Relaxed crystal structures

ScCo2 (Fd-3m), relaxed in PBE:
{"group": "Fd-3m", "origin": 2, "cell": {"a": 6.894}, "sites": [["Sc", "8a", 0.125, 0.125, 0.125], ["Co", "16d", 0.5, 0.5, 0.5]]}

Sc2FeCo3 (R-3m), relaxed in r2SCAN:
{"group": "R-3m", "cell": {"a": 4.967, "c": 11.718}, "sites": [["Sc", "6c", 0, 0, 0.3736], ["Fe", "3a", 0, 0, 0], ["Co", "9d", 0.5, 0, 0.5]]}

Sc2MnCo3 (R-3m), relaxed in r2SCAN:
{"group": "R-3m", "cell": {"a": 4.91, "c": 12.424}, "sites": [["Sc", "6c", 0, 0, 0.3782], ["Mn", "3a", 0, 0, 0], ["Co", "9d", 0.5, 0, 0.5]]}

ScFe2Co (R-3m), relaxed in r2SCAN:
{"group": "R-3m", "cell": {"a": 4.969, "c": 23.631}, "sites": [["Sc", "3a", 0, 0, 0], ["Sc", "6c", 0, 0, 0.1426], ["Co", "3b", 0, 0, 0.5], ["Co", "6c", 0, 0, 0.3327], ["Fe", "18h", 0.5005, 0.4995, 0.0831]]}
